Relaxed structures from a DFT study of these cases:
- tricarbonyl(1,3-cyclohexadiene)ruthenium adsorbed on a full inhibitor layer of acetylacetone (enol) (bound by Hacac → C5H7O2* + ½ H2; 2.5 per nm²) on bare Ru(0001)
- the reaction Ru(chd)(CO)3 → Ru(chd)(CO)2* + CO* (Ru(chd)(CO)3 = tricarbonyl(1,3-cyclohexadiene)ruthenium) at a full inhibitor layer of acetylacetone (enol) (bound by Hacac → C5H7O2* + ½ H2; 2.5 per nm²) on bare Ru(0001)
- the reaction Ru(chd)(CO)3 → C9H7O3Ru* + H* (by C-H scission; Ru(chd)(CO)3 = tricarbonyl(1,3-cyclohexadiene)ruthenium) at a full inhibitor layer of acetylacetone (enol) (bound by Hacac → C5H7O2* + ½ H2; 2.5 per nm²) on bare Ru(0001)
- the reaction [C5H7O2]* + Ru(chd)(CO)3 → [C5H7O2]Ru(chd)(CO)2* + CO (Ru(chd)(CO)3 = tricarbonyl(1,3-cyclohexadiene)ruthenium) at a full inhibitor layer of acetylacetone (enol) (bound by Hacac → C5H7O2* + ½ H2; 2.5 per nm²) on bare Ru(0001)
- tricarbonyl(1,3-cyclohexadiene)ruthenium adsorbed on a full inhibitor layer of acetylacetone (enol) (bound by Hacac → C5H7O2* + ½ H2; 2.5 per nm²), less one molecule per cell, on bare Ru(0001)
- the reaction Ru(chd)(CO)3 → C9H7O3Ru* + H* (by C-H scission; Ru(chd)(CO)3 = tricarbonyl(1,3-cyclohexadiene)ruthenium) at a full inhibitor layer of acetylacetone (enol) (bound by Hacac → C5H7O2* + ½ H2; 2.5 per nm²), less one molecule per cell, on bare Ru(0001)
- the reaction [C5H7O2]* + Ru(chd)(CO)3 → [C5H7O2]Ru(chd)(CO)2* + CO (Ru(chd)(CO)3 = tricarbonyl(1,3-cyclohexadiene)ruthenium) at a full inhibitor layer of acetylacetone (enol) (bound by Hacac → C5H7O2* + ½ H2; 2.5 per nm²), less one molecule per cell, on bare Ru(0001)

They can include metastable forms and reference structures, such as a clean host or a free molecule. Learned potentials proposed many of the starting structures, and made any amorphous part.

A slab (C24H29O9Ru101), relaxed in r2SCAN+rVV10 with the first 50 atoms held:
163
Lattice="13.485 0 0 -6.7425 11.6784 0 0 0 27.5" pbc="T T F"
Ru 0 1.557 6
Ru 2.697 1.557 6
Ru 5.394 1.557 6
Ru 8.091 1.557 6
Ru 10.788 1.557 6
Ru -1.349 3.893 6
Ru 1.348 3.893 6
Ru 4.045 3.893 6
Ru 6.742 3.893 6
Ru 9.439 3.893 6
Ru -2.697 6.229 6
Ru 0 6.229 6
Ru 2.697 6.229 6
Ru 5.394 6.229 6
Ru 8.091 6.229 6
Ru -4.046 8.564 6
Ru -1.349 8.564 6
Ru 1.348 8.564 6
Ru 4.045 8.564 6
Ru 6.742 8.564 6
Ru -5.394 10.9 6
Ru -2.697 10.9 6
Ru 0 10.9 6
Ru 2.697 10.9 6
Ru 5.394 10.9 6
Ru 1.348 0.779 8.126
Ru 4.045 0.779 8.126
Ru 6.742 0.779 8.126
Ru 9.439 0.779 8.126
Ru 12.136 0.779 8.126
Ru 0 3.114 8.126
Ru 2.697 3.114 8.126
Ru 5.394 3.114 8.126
Ru 8.091 3.114 8.126
Ru 10.788 3.114 8.126
Ru -1.349 5.45 8.126
Ru 1.348 5.45 8.126
Ru 4.045 5.45 8.126
Ru 6.742 5.45 8.126
Ru 9.439 5.45 8.126
Ru -2.697 7.786 8.126
Ru 0 7.786 8.126
Ru 2.697 7.786 8.126
Ru 5.394 7.786 8.126
Ru 8.091 7.786 8.126
Ru -4.046 10.121 8.126
Ru -1.349 10.121 8.126
Ru 1.348 10.121 8.126
Ru 4.045 10.121 8.126
Ru 6.742 10.121 8.126
Ru -0.009 1.567 10.235
Ru 2.685 1.559 10.245
Ru 5.41 1.564 10.226
Ru 8.101 1.556 10.247
Ru 10.785 1.557 10.248
Ru 1.36 3.891 10.249
Ru 6.755 3.906 10.25
Ru 5.395 6.22 10.246
Ru 1.348 8.571 10.245
Ru -5.398 10.894 10.211
Ru -2.707 10.882 10.212
Ru 0.004 10.9 10.243
Ru 2.697 10.906 10.227
Ru -1.344 3.906 10.258
Ru 4.025 3.9 10.267
Ru 9.441 3.901 10.255
Ru -2.706 6.23 10.253
Ru 0.005 6.22 10.258
Ru 2.709 6.213 10.256
Ru 8.087 6.239 10.266
Ru -4.045 8.566 10.265
Ru -1.35 8.56 10.259
Ru 4.036 8.556 10.257
Ru 6.742 8.565 10.265
Ru 5.387 10.9 10.254
Ru 12.131 0.733 12.288
Ru 4.079 0.799 12.293
Ru 6.738 0.754 12.275
Ru -0.012 3.115 12.318
Ru 5.429 3.123 12.276
Ru 8.096 3.121 12.298
Ru 10.808 3.112 12.277
Ru 6.75 5.443 12.287
Ru 9.457 5.439 12.331
Ru -1.336 5.46 12.273
Ru 1.31 5.462 12.347
Ru -2.67 7.778 12.316
Ru -0.003 7.778 12.261
Ru 2.668 7.8 12.291
Ru 5.382 7.784 12.306
Ru -1.354 10.106 12.29
Ru 1.323 10.099 12.319
Ru 4.057 10.124 12.293
Ru 6.721 10.133 12.299
Ru -4.108 10.156 12.348
Ru 1.272 0.764 12.35
Ru 9.472 0.808 12.415
Ru 2.727 3.026 12.419
Ru 4.076 5.421 12.447
Ru 8.084 7.839 12.353
H 5.351 10.854 13.421
C -2.894 11.022 13.75
C 4.092 2.314 13.905
C 0.948 1.75 14.09
O 6.85 0.647 14.369
C 9.382 1.865 14.416
O 5.109 2.842 14.407
H 11.09 3.281 14.36
C -3.88 6.973 14.442
O 2.538 7.585 14.386
O -2.767 7.686 14.43
O -1.987 10.403 14.364
C 1.164 11.521 14.442
C 9.208 0.463 14.549
H 7.465 2.025 14.55
O 0.079 2.525 14.497
O 8.243 2.695 14.471
H 6.897 5.146 14.528
C 9.696 5.549 14.484
C 1.056 5.708 14.53
C 4.863 5.995 14.482
C 2.363 6.263 14.452
O 5.009 7.405 14.476
H 4.041 7.734 14.536
C 1.049 10.105 14.498
Ru 2.741 1.067 14.565
C 3.555 5.45 14.575
C 8.352 7.702 14.624
H 7.431 7.147 14.7
H -2.8 5.232 14.807
H 0.275 6.408 14.822
H 0.088 9.712 14.808
H 1.908 9.584 14.902
C 10.603 2.504 14.989
H 3.442 4.459 14.996
H 0.962 4.712 14.952
H 8.887 5.001 14.956
H 3.277 11.552 14.957
H 11.366 1.754 15.184
C 6.026 5.349 15.179
H -3.258 8.974 15.323
C -5.132 8.89 15.364
H 6.233 9.128 15.398
H 5.745 4.392 15.599
H 7.183 10.627 15.633
O -4.027 9.446 15.777
H 10.341 3.025 15.917
C 7.122 9.556 15.851
H 6.363 6.016 15.978
H 4.691 1.507 16.284
C 2.529 1.624 16.396
C 3.77 1.069 16.653
H 7.07 9.45 16.94
H 0.645 2.395 17.209
C 1.477 1.717 17.37
H -2.283 10.932 17.594
C 3.896 0.156 17.848
H -4.59 10.585 17.911
C 1.505 0.848 18.398
C -4.2 11.448 18.465
H 4.501 0.698 18.589
H 0.691 0.831 19.116
H -4.062 11.104 19.493

A slab (C15H21O6Ru100), relaxed in r2SCAN+rVV10 with the first 50 atoms held:
142
Lattice="13.485 0 0 -6.7425 11.6784 0 0 0 25" pbc="T T F"
Ru 0 1.557 6
Ru 2.697 1.557 6
Ru 5.394 1.557 6
Ru 8.091 1.557 6
Ru 10.788 1.557 6
Ru -1.349 3.893 6
Ru 1.348 3.893 6
Ru 4.045 3.893 6
Ru 6.742 3.893 6
Ru 9.439 3.893 6
Ru -2.697 6.229 6
Ru 0 6.229 6
Ru 2.697 6.229 6
Ru 5.394 6.229 6
Ru 8.091 6.229 6
Ru -4.046 8.564 6
Ru -1.349 8.564 6
Ru 1.348 8.564 6
Ru 4.045 8.564 6
Ru 6.742 8.564 6
Ru -5.394 10.9 6
Ru -2.697 10.9 6
Ru 0 10.9 6
Ru 2.697 10.9 6
Ru 5.394 10.9 6
Ru 1.348 0.779 8.126
Ru 4.045 0.779 8.126
Ru 6.742 0.779 8.126
Ru 9.439 0.779 8.126
Ru 12.136 0.779 8.126
Ru 0 3.114 8.126
Ru 2.697 3.114 8.126
Ru 5.394 3.114 8.126
Ru 8.091 3.114 8.126
Ru 10.788 3.114 8.126
Ru -1.349 5.45 8.126
Ru 1.348 5.45 8.126
Ru 4.045 5.45 8.126
Ru 6.742 5.45 8.126
Ru 9.439 5.45 8.126
Ru -2.697 7.786 8.126
Ru 0 7.786 8.126
Ru 2.697 7.786 8.126
Ru 5.394 7.786 8.126
Ru 8.091 7.786 8.126
Ru -4.046 10.121 8.126
Ru -1.349 10.121 8.126
Ru 1.348 10.121 8.126
Ru 4.045 10.121 8.126
Ru 6.742 10.121 8.126
Ru 5.391 1.561 10.25
Ru -1.345 3.893 10.247
Ru 1.353 3.897 10.241
Ru 4.044 3.896 10.243
Ru 2.707 6.22 10.246
Ru 5.397 6.226 10.239
Ru -1.354 8.568 10.247
Ru 1.352 8.572 10.247
Ru -2.705 10.905 10.248
Ru 0.012 10.913 10.242
Ru 2.714 10.904 10.226
Ru 0.003 1.555 10.254
Ru 2.693 1.554 10.251
Ru 8.099 1.551 10.261
Ru 10.786 1.552 10.252
Ru 6.748 3.895 10.25
Ru 9.439 3.898 10.257
Ru -2.71 6.229 10.25
Ru 0.008 6.218 10.258
Ru 8.09 6.242 10.264
Ru -4.053 8.56 10.258
Ru 4.044 8.558 10.274
Ru 6.743 8.567 10.278
Ru -5.399 10.899 10.25
Ru 5.383 10.904 10.259
Ru 1.336 0.804 12.293
Ru 4.015 0.812 12.281
Ru 6.69 0.781 12.295
Ru 12.169 0.771 12.293
Ru 0.016 3.083 12.287
Ru 2.704 3.067 12.282
Ru 5.373 3.093 12.267
Ru 8.089 3.109 12.32
Ru 10.839 3.105 12.279
Ru -1.333 5.433 12.271
Ru 6.747 5.424 12.28
Ru 9.477 5.425 12.349
Ru -2.655 7.78 12.295
Ru -0.012 7.788 12.252
Ru 2.674 7.805 12.303
Ru 5.377 7.773 12.329
Ru -1.354 10.139 12.26
Ru 1.306 10.101 12.316
Ru 4.071 10.13 12.291
Ru -4.034 10.154 12.314
Ru 6.695 10.155 12.304
Ru 4.086 5.375 12.432
Ru 1.3 5.455 12.361
Ru 8.066 7.829 12.425
Ru 9.495 0.802 12.461
O 6.768 0.653 14.4
C 4.809 5.811 14.43
C 2.319 6.235 14.448
O 2.57 7.548 14.402
O -2.755 7.723 14.409
C 0.778 10.067 14.445
C 1.038 11.469 14.442
C 9.395 1.724 14.456
O 8.296 2.627 14.505
H 6.873 5.083 14.52
C 3.462 5.344 14.521
C 9.793 5.537 14.512
C 0.987 5.75 14.54
C -3.846 6.957 14.461
O 5.047 7.21 14.525
C 8.21 9.014 14.476
O -4.116 9.798 14.479
C 9.123 0.325 14.561
H 7.494 2.005 14.58
H 11.025 3.166 14.604
H 4.106 7.593 14.596
C 8.35 7.605 14.577
H -3.359 9.111 14.554
H 6.815 10.673 14.631
H -0.253 9.809 14.702
H -2.696 5.24 14.832
H 0.234 6.488 14.815
H 3.29 4.345 14.909
H 1.518 9.409 14.89
H 0.843 4.768 14.978
H 8.998 4.965 14.981
H 7.53 7.054 15.016
H 3.141 11.355 14.982
C 10.602 2.298 15.132
H 5.644 3.956 15.088
C 5.911 5.015 15.061
C 7.074 9.729 15.136
H 11.392 1.549 15.196
H 6.195 9.093 15.198
H 10.329 2.642 16.137
H 6.095 5.37 16.082
H 7.399 10.009 16.147
